Relaxed surfaces of TaHf2NbC4 (R-3m)

Miller indices refer to the conventional cell with roughly a = 3.2 Å, c = 31.7 Å. A slab's termination, or an adsorbate's site, needn't be the most stable one. Unless it was free, the lattice is the bulk crystal's, which may come from another functional.

A (01-18) slab (20 C, 10 Hf, 5 Nb and 5 Ta atoms), relaxed in r2SCAN:
40
Lattice="3.214 0 0 0 12.8796 0 0 0 24.1628" pbc="T T F"
C 0 0.049 7.532
C 0 3.192 7.518
C 0 9.598 7.517
Hf 1.607 4.848 7.606
C 0 6.509 7.555
Hf 1.607 11.279 7.598
Nb 1.607 1.616 7.696
Ta 1.607 8.055 7.712
C 1.607 1.607 9.748
C 1.607 4.887 9.792
C 1.607 8.029 9.759
C 1.607 11.308 9.776
Hf 0 3.266 9.862
Ta 0 6.422 9.886
Hf 0 9.712 9.877
Nb 0 12.861 9.87
C 0 0.021 12.053
Hf 1.607 1.636 12.069
C 0 3.277 12.112
Ta 1.607 4.859 12.081
C 0 6.442 12.051
Hf 1.607 8.083 12.094
C 0 9.698 12.11
Nb 1.607 11.299 12.081
Hf 0 0.006 14.285
Ta 0 3.297 14.277
Hf 0 6.453 14.301
Nb 0 9.737 14.293
C 1.607 1.689 14.404
C 1.607 4.832 14.37
C 1.607 8.111 14.415
C 1.607 11.29 14.387
Ta 1.607 1.664 16.451
Nb 1.607 8.102 16.466
C 0 0.121 16.646
C 0 3.21 16.607
Hf 1.607 4.871 16.557
C 0 6.527 16.645
C 0 9.669 16.63
Hf 1.607 11.32 16.564
